Relaxed structures from a DFT study of SiI adsorbed on Si-terminated C54-TiSi2(111) precovered with 17.6 Si per nm²

They can include metastable forms and reference structures, such as a clean host or a free molecule. Learned potentials proposed many of the starting structures, and made any amorphous part.

A slab (ISi73Ti24), relaxed in rev-vdW-DF2 with the first 30 atoms held:
98
Lattice="11.8869 0 0 -3.2621 11.4608 0 0 0 25" pbc="T T F"
Si 0.07 2.651 6
Si 6.014 2.651 6
Si 2.945 6.471 6
Si 8.889 6.471 6
Si -0.123 10.292 6
Si 5.82 10.292 6
Si 3.042 1.896 6.934
Si 8.986 1.896 6.934
Si -0.026 5.716 6.934
Si 5.917 5.716 6.934
Si 2.849 9.536 6.934
Si 8.792 9.536 6.934
Ti 5.072 0.384 7.256
Ti 11.016 0.384 7.256
Ti 2.004 4.204 7.256
Ti 7.947 4.204 7.256
Ti -1.065 8.024 7.256
Ti 4.879 8.024 7.256
Ti -0.968 3.448 8.19
Ti 4.975 3.448 8.19
Ti 1.907 7.269 8.19
Ti 7.85 7.269 8.19
Ti -1.162 11.089 8.19
Ti 4.782 11.089 8.19
Si 1.062 1.936 8.512
Si 7.005 1.936 8.512
Si 3.937 5.757 8.512
Si 9.88 5.757 8.512
Si 0.868 9.577 8.512
Si 6.812 9.577 8.512
Si 4.001 1.21 9.402
Si 9.956 1.205 9.427
Si 0.929 5.041 9.428
Si 6.853 5.016 9.434
Si -2.133 8.833 9.418
Si 3.801 8.855 9.428
Si 2.89 3.478 9.693
Si 8.852 3.475 9.729
Si -0.152 7.287 9.693
Si 5.776 7.267 9.682
Si 2.708 11.121 9.696
Si 8.651 11.072 9.709
Si 5.932 2.704 10.644
Si 2.894 6.546 10.577
Si 8.821 6.495 10.622
Si -0.21 10.288 10.632
Si 5.715 10.309 10.647
Si -0.006 2.714 10.664
Ti 2.009 1.119 10.983
Ti 7.963 1.189 11.026
Ti 7.742 8.758 10.998
Ti -1.037 5.008 11.09
Ti 4.879 4.992 11.117
Ti 1.831 8.868 11.11
Ti 4.88 0.383 11.898
Ti -1.115 7.999 11.934
Ti 4.755 7.976 11.914
Ti 10.907 0.368 11.987
Si 3.875 2.689 12.005
Ti 1.916 4.233 11.978
Ti 7.802 4.187 12.02
Si 9.877 2.754 12.146
Si 0.983 6.587 12.082
Si 6.824 6.571 12.097
Si -2.211 10.286 12.094
Si 3.738 10.422 12.128
Si 0.908 2.019 12.991
Si 6.802 1.896 13.116
Si 6.631 9.629 13.066
Si 9.673 5.863 13.165
Si 3.376 6.076 13.19
Si 0.595 9.595 13.32
Si 8.792 0.43 13.4
Si 8.688 8.165 13.389
Si 2.564 0.275 13.53
Si 2.843 8.493 13.541
Si -0.065 4.972 13.609
Si 5.808 4.101 13.77
Si 4.383 1.534 14.308
Si 3.29 3.766 14.326
Si -2.947 11.149 14.33
Si 7.501 5.733 14.388
Si 5.428 6.955 14.425
Si 10.78 1.656 14.468
Si 9.008 3.368 14.51
Si -0.22 7.286 14.467
Si 4.109 10.433 14.645
Si 0.942 3.344 14.939
Si 6.054 9.03 15.303
Si 6.871 2.545 15.398
Si 1.99 7.436 15.472
Si 8.52 9.157 15.54
Si 9.552 5.425 15.625
Si 3.766 5.747 15.726
Si 5.738 0.289 15.838
Si 1.025 9.684 15.769
Si -1.112 8.632 16.265
I -0.933 7.632 18.542

A slab (ISi73Ti24), relaxed in rev-vdW-DF2 with the first 30 atoms held:
98
Lattice="11.8869 0 0 -3.2621 11.4608 0 0 0 25" pbc="T T F"
Si 0.07 2.651 6
Si 6.014 2.651 6
Si 2.945 6.471 6
Si 8.889 6.471 6
Si -0.123 10.292 6
Si 5.82 10.292 6
Si 3.042 1.896 6.934
Si 8.986 1.896 6.934
Si -0.026 5.716 6.934
Si 5.917 5.716 6.934
Si 2.849 9.536 6.934
Si 8.792 9.536 6.934
Ti 5.072 0.384 7.256
Ti 11.016 0.384 7.256
Ti 2.004 4.204 7.256
Ti 7.947 4.204 7.256
Ti -1.065 8.024 7.256
Ti 4.879 8.024 7.256
Ti -0.968 3.448 8.19
Ti 4.975 3.448 8.19
Ti 1.907 7.269 8.19
Ti 7.85 7.269 8.19
Ti -1.162 11.089 8.19
Ti 4.782 11.089 8.19
Si 1.062 1.936 8.512
Si 7.005 1.936 8.512
Si 3.937 5.757 8.512
Si 9.88 5.757 8.512
Si 0.868 9.577 8.512
Si 6.812 9.577 8.512
Si 4.012 1.188 9.412
Si 9.939 1.181 9.438
Si 0.957 5.04 9.407
Si 6.874 5.024 9.44
Si -2.123 8.819 9.439
Si 3.804 8.853 9.431
Si 2.887 3.441 9.618
Si 8.837 3.444 9.736
Si -0.131 7.271 9.718
Si 5.759 7.28 9.689
Si 8.655 11.073 9.72
Si 2.734 11.115 9.765
Si 0 2.678 10.612
Si 2.801 6.499 10.603
Si 8.77 6.497 10.639
Si -0.202 10.295 10.645
Si 5.98 2.697 10.656
Si 5.705 10.325 10.692
Ti -1.074 4.986 10.907
Ti 2.015 1.128 10.997
Ti 4.852 4.996 11.028
Ti 7.74 8.792 11.032
Ti 7.988 1.172 11.115
Ti 1.826 8.834 11.066
Ti 1.906 4.189 11.835
Si 3.94 2.722 11.925
Ti 4.715 8.014 11.926
Ti 4.933 0.385 12.024
Ti 10.954 0.366 12.007
Ti -1.117 7.952 11.96
Si 9.924 2.761 12.098
Ti 7.791 4.186 12.059
Si 6.733 6.559 12.141
Si -2.196 10.288 12.12
Si 0.962 6.523 12.326
Si 3.789 10.384 12.327
Si 9.714 5.78 13.018
Si 0.922 2.098 13.051
Si 6.567 9.653 13.136
Si -0.159 4.312 13.178
Si 3.517 5.798 13.151
Si 0.579 9.59 13.227
Si 6.982 1.866 13.299
Si 5.51 4.222 13.384
Si 8.609 8.082 13.366
Si 2.694 8.193 13.425
Si 2.781 0.369 13.472
Si 9.351 0.906 13.998
Si 4.247 2.09 14.273
Si 9.218 3.341 14.351
Si 7.609 5.988 14.355
Si 5.448 7.244 14.428
Si 2.513 3.73 14.452
Si -2.304 10.747 14.54
Si -0.548 7.122 14.59
Si 3.384 10.645 14.742
Si -0.298 1.206 14.883
Si 7.038 3.704 15.146
Si -0.991 4.763 15.338
Si 1.79 6.906 15.313
Si 1.601 9.257 15.417
Si 6.088 1.413 15.51
Si 9.336 8.631 15.546
Si 6.866 8.907 15.459
Si 3.874 5.57 15.611
Si 5.526 10.82 15.704
Si 0.711 3.109 16.051
I 8.656 0.542 17.919

A slab (ISi73Ti24), relaxed in rev-vdW-DF2 with the first 30 atoms held:
98
Lattice="11.8869 0 0 -3.2621 11.4608 0 0 0 25" pbc="T T F"
Si 0.07 2.651 6
Si 6.014 2.651 6
Si 2.945 6.471 6
Si 8.889 6.471 6
Si -0.123 10.292 6
Si 5.82 10.292 6
Si 3.042 1.896 6.934
Si 8.986 1.896 6.934
Si -0.026 5.716 6.934
Si 5.917 5.716 6.934
Si 2.849 9.536 6.934
Si 8.792 9.536 6.934
Ti 5.072 0.384 7.256
Ti 11.016 0.384 7.256
Ti 2.004 4.204 7.256
Ti 7.947 4.204 7.256
Ti -1.065 8.024 7.256
Ti 4.879 8.024 7.256
Ti -0.968 3.448 8.19
Ti 4.975 3.448 8.19
Ti 1.907 7.269 8.19
Ti 7.85 7.269 8.19
Ti -1.162 11.089 8.19
Ti 4.782 11.089 8.19
Si 1.062 1.936 8.512
Si 7.005 1.936 8.512
Si 3.937 5.757 8.512
Si 9.88 5.757 8.512
Si 0.868 9.577 8.512
Si 6.812 9.577 8.512
Si 3.999 1.207 9.415
Si 9.941 1.21 9.433
Si 0.933 5.036 9.425
Si 6.85 5.019 9.427
Si -2.13 8.846 9.412
Si 3.794 8.866 9.422
Si 2.892 3.46 9.698
Si 8.85 3.486 9.732
Si -0.153 7.284 9.668
Si 5.758 7.281 9.671
Si 2.703 11.13 9.719
Si 8.65 11.083 9.708
Si 2.899 6.545 10.575
Si 8.823 6.509 10.597
Si -0.196 10.287 10.635
Si 5.723 10.337 10.628
Si -0.003 2.696 10.667
Si 5.942 2.705 10.654
Ti 2.012 1.111 11.011
Ti 7.731 8.774 10.98
Ti 7.952 1.203 11.086
Ti -1.043 4.995 11.078
Ti 4.874 4.988 11.086
Ti 1.843 8.86 11.106
Ti -1.116 7.988 11.884
Ti 4.727 7.976 11.916
Ti 4.898 0.379 11.968
Ti 10.918 0.36 12.006
Ti 1.915 4.204 11.966
Ti 7.827 4.209 12.03
Si 0.959 6.545 12.023
Si 6.821 6.591 12.026
Si 3.903 2.691 12.056
Si 9.894 2.751 12.147
Si -2.216 10.262 12.086
Si 3.78 10.419 12.104
Si 0.895 1.985 13.024
Si 9.676 5.898 13.116
Si 3.356 6.061 13.143
Si 6.596 9.612 13.07
Si 6.792 1.884 13.264
Si 8.672 8.159 13.317
Si 0.566 9.569 13.297
Si 8.83 0.432 13.423
Si 2.583 0.23 13.542
Si 5.704 4.139 13.583
Si -0.071 4.876 13.589
Si 2.853 8.578 13.603
Si -0.106 7.205 14.249
Si 7.383 5.774 14.279
Si 4.205 1.623 14.425
Si 3.175 3.784 14.366
Si 5.337 6.967 14.416
Si -2.88 11.072 14.376
Si 10.795 1.545 14.545
Si 9.108 3.326 14.53
Si 4.13 10.438 14.637
Si 0.868 3.29 14.993
Si 6.029 8.999 15.343
Si 2.074 7.274 15.388
Si 6.11 0.825 15.529
Si 6.914 3.029 15.452
Si 9.383 5.537 15.48
Si 8.45 9.043 15.5
Si 3.799 5.657 15.777
Si 0.566 9.106 15.768
Si -1.531 7.742 16.215
I -0.887 7.16 18.577

A slab (ISi73Ti24), relaxed in rev-vdW-DF2 with the first 30 atoms held:
98
Lattice="11.8869 0 0 -3.2621 11.4608 0 0 0 25" pbc="T T F"
Si 0.07 2.651 6
Si 6.014 2.651 6
Si 2.945 6.471 6
Si 8.889 6.471 6
Si -0.123 10.292 6
Si 5.82 10.292 6
Si 3.042 1.896 6.934
Si 8.986 1.896 6.934
Si -0.026 5.716 6.934
Si 5.917 5.716 6.934
Si 2.849 9.536 6.934
Si 8.792 9.536 6.934
Ti 5.072 0.384 7.256
Ti 11.016 0.384 7.256
Ti 2.004 4.204 7.256
Ti 7.947 4.204 7.256
Ti -1.065 8.024 7.256
Ti 4.879 8.024 7.256
Ti -0.968 3.448 8.19
Ti 4.975 3.448 8.19
Ti 1.907 7.269 8.19
Ti 7.85 7.269 8.19
Ti -1.162 11.089 8.19
Ti 4.782 11.089 8.19
Si 1.062 1.936 8.512
Si 7.005 1.936 8.512
Si 3.937 5.757 8.512
Si 9.88 5.757 8.512
Si 0.868 9.577 8.512
Si 6.812 9.577 8.512
Si 4.016 1.201 9.418
Si 0.957 5.025 9.448
Si 6.874 5.018 9.431
Si -2.113 8.83 9.428
Si 3.795 8.851 9.448
Si 9.945 1.198 9.454
Si 2.9 3.445 9.669
Si 8.852 3.454 9.745
Si -0.128 7.26 9.712
Si 5.752 7.278 9.667
Si 2.725 11.114 9.737
Si 8.668 11.065 9.683
Si 2.8 6.486 10.6
Si 8.82 6.525 10.606
Si -0.213 10.316 10.62
Si 5.672 10.307 10.627
Si -0.035 2.654 10.661
Si 5.964 2.707 10.666
Ti 2.023 1.157 11.018
Ti -1.065 4.982 11.02
Ti 7.734 8.806 10.999
Ti 7.966 1.185 11.126
Ti 4.895 5.002 11.061
Ti 1.786 8.827 11.074
Ti 10.933 0.322 11.901
Ti 4.9 0.393 11.938
Ti 1.923 4.192 11.929
Ti -1.12 8.008 11.905
Ti 4.727 7.977 11.927
Si 3.932 2.73 12.044
Ti 7.839 4.195 12.019
Si 6.808 6.585 12.022
Si -2.203 10.307 12.089
Si 9.952 2.719 12.299
Si 3.745 10.382 12.28
Si 1.001 6.593 12.394
Si 0.78 1.879 13.109
Si 3.503 5.901 13.127
Si 9.757 5.91 13.087
Si 6.518 9.588 13.119
Si 6.792 1.798 13.286
Si 8.626 8.165 13.338
Si 0.549 9.63 13.271
Si -0.202 4.517 13.351
Si 2.707 8.269 13.426
Si 2.654 0.287 13.489
Si 8.903 0.413 13.455
Si 5.732 4.437 13.519
Si 4.296 1.75 14.344
Si 7.648 5.974 14.33
Si 3.088 3.784 14.383
Si 5.456 7.166 14.439
Si -3.074 11.28 14.383
Si -0.736 7.557 14.583
Si 9.485 3.199 14.688
Si 3.598 10.692 14.768
Si 0.858 3.318 15.016
Si 7.136 3.389 15.133
Si 1.602 6.913 15.207
Si 10.102 0.977 15.449
Si 1.707 9.297 15.424
Si 9.796 5.482 15.54
Si 6.768 8.905 15.47
Si 9.177 9.101 15.451
Si 6.13 1.302 15.726
Si 3.753 5.733 15.669
Si 5.432 10.669 16.274
I 4.77 10.418 18.674

A slab (ISi73Ti24), relaxed in rev-vdW-DF2 with the first 30 atoms held:
98
Lattice="11.8869 0 0 -3.2621 11.4608 0 0 0 25" pbc="T T F"
Si 0.07 2.651 6
Si 6.014 2.651 6
Si 2.945 6.471 6
Si 8.889 6.471 6
Si -0.123 10.292 6
Si 5.82 10.292 6
Si 3.042 1.896 6.934
Si 8.986 1.896 6.934
Si -0.026 5.716 6.934
Si 5.917 5.716 6.934
Si 2.849 9.536 6.934
Si 8.792 9.536 6.934
Ti 5.072 0.384 7.256
Ti 11.016 0.384 7.256
Ti 2.004 4.204 7.256
Ti 7.947 4.204 7.256
Ti -1.065 8.024 7.256
Ti 4.879 8.024 7.256
Ti -0.968 3.448 8.19
Ti 4.975 3.448 8.19
Ti 1.907 7.269 8.19
Ti 7.85 7.269 8.19
Ti -1.162 11.089 8.19
Ti 4.782 11.089 8.19
Si 1.062 1.936 8.512
Si 7.005 1.936 8.512
Si 3.937 5.757 8.512
Si 9.88 5.757 8.512
Si 0.868 9.577 8.512
Si 6.812 9.577 8.512
Si 3.987 1.198 9.421
Si 9.941 1.211 9.429
Si 0.927 5.044 9.422
Si 6.86 5.025 9.419
Si -2.129 8.841 9.401
Si 3.791 8.855 9.415
Si 2.888 3.449 9.623
Si -0.14 7.288 9.709
Si 5.74 7.291 9.69
Si 2.703 11.124 9.714
Si 8.644 11.088 9.695
Si 8.851 3.494 9.752
Si -0.015 2.699 10.615
Si 2.859 6.51 10.618
Si 8.867 6.493 10.638
Si -0.238 10.315 10.622
Si 5.973 2.695 10.653
Si 5.689 10.315 10.652
Ti 7.738 8.767 10.949
Ti 4.89 4.975 11.039
Ti 1.798 8.842 11.019
Ti 1.979 1.153 11.052
Ti 7.964 1.179 11.092
Ti -0.992 5.014 11.151
Ti 1.934 4.207 11.817
Ti 4.878 0.401 11.932
Ti -1.162 8.02 11.937
Ti 10.92 0.395 11.965
Si 3.918 2.718 11.968
Si 6.848 6.552 11.981
Ti 4.754 7.965 12.044
Si 9.912 2.732 12.119
Ti 7.856 4.186 12.114
Si -2.252 10.3 12.075
Si 0.984 6.59 12.195
Si 3.695 10.367 12.157
Si 6.629 9.674 12.974
Si 0.885 2.212 13.122
Si 6.783 1.825 13.237
Si 3.588 5.793 13.165
Si 0.603 9.682 13.195
Si 9.984 5.905 13.346
Si 8.561 8.096 13.293
Si 2.618 8.178 13.363
Si 2.6 0.321 13.543
Si 8.818 0.405 13.485
Si 5.653 4.152 13.523
Si 0.197 4.64 13.679
Si 7.419 5.875 14.248
Si 4.295 1.788 14.317
Si -2.891 11.056 14.335
Si 2.699 3.592 14.369
Si 10.781 1.515 14.472
Si 9.207 3.407 14.468
Si -0.576 7.937 14.47
Si 3.812 10.468 14.589
Si 5.245 6.715 14.693
Si 1.437 6.64 14.848
Si 5.63 8.969 15.058
Si 7.017 3.17 15.305
Si 1.666 9.071 15.415
Si 8.036 9.138 15.387
Si 0.51 3.096 15.49
Si 6.125 1.006 15.604
Si 9.283 5.559 15.639
Si 3.392 5.488 15.745
Si -2.08 7.812 16.285
I -1.098 8.228 18.521
